Relaxed surfaces of Bi3Sb (R3m)

Miller indices refer to the conventional cell with roughly a = 4.5 Å, c = 24.3 Å. A slab's termination, or an adsorbate's site, needn't be the most stable one. Unless it was free, the lattice is the bulk crystal's, which may come from another functional.

A (11-20) slab (12 Bi and 4 Sb atoms), relaxed in RPBE with the first 8 atoms held:
16
Lattice="7.8819 0 0 2.6273 8.4339 0 0 0 21.2859" pbc="T T F"
Bi 3.941 0.037 9.505
Sb 6.568 1.591 9.505
Bi 1.314 4.111 9.505
Bi 3.941 5.763 9.505
Bi 7.882 0.037 11.781
Sb 2.627 1.591 11.781
Bi 5.255 4.111 11.781
Bi 7.882 5.763 11.781
Bi 7.692 5.951 7.54
Sb 2.443 1.78 7.569
Bi 5.453 3.91 7.551
Bi 2.832 8.293 7.59
Sb 6.384 1.78 13.716
Bi 1.512 3.91 13.735
Bi 3.751 5.951 13.746
Bi 6.773 8.293 13.696

A (11-20) slab with O added as an adsorbate (12 Bi, 1 O and 4 Sb atoms), relaxed in RPBE with the first 8 atoms held:
17
Lattice="7.8819 0 0 2.6273 8.4339 0 0 0 21.2859" pbc="T T F"
Sb 2.443 1.78 6.319
Bi 5.453 3.91 6.301
Bi 7.692 5.951 6.29
Bi 2.832 8.293 6.34
Bi 3.941 0.037 8.255
Sb 6.568 1.591 8.255
Bi 1.314 4.111 8.255
Bi 3.941 5.763 8.255
Bi 7.795 5.734 10.936
Sb 2.687 1.382 11.104
Bi 2.818 8.049 11.125
Bi 5.258 3.976 11.222
O 6.306 2.869 12.828
Bi 1.371 3.786 12.857
Bi 6.729 7.957 12.997
Bi 3.7 5.805 13.156
Sb 6.671 1.008 13.44

A (11-20) slab with O added as an adsorbate (12 Bi, 1 O and 4 Sb atoms), relaxed in RPBE with the first 8 atoms held:
17
Lattice="7.8819 0 0 2.6273 8.4339 0 0 0 21.2859" pbc="T T F"
Sb 2.443 1.78 6.319
Bi 5.453 3.91 6.301
Bi 7.692 5.951 6.29
Bi 2.832 8.293 6.34
Bi 3.941 0.037 8.255
Sb 6.568 1.591 8.255
Bi 1.314 4.111 8.255
Bi 3.941 5.763 8.255
Sb 2.528 1.619 10.955
Bi 5.489 3.728 11.073
Bi 7.977 5.614 11.06
Bi 2.718 8.282 11.215
O 3.86 7.171 12.713
Bi 6.593 8.179 12.82
Bi 1.493 3.67 13.012
Sb 6.341 1.6 13.056
Bi 4.128 5.196 13.46
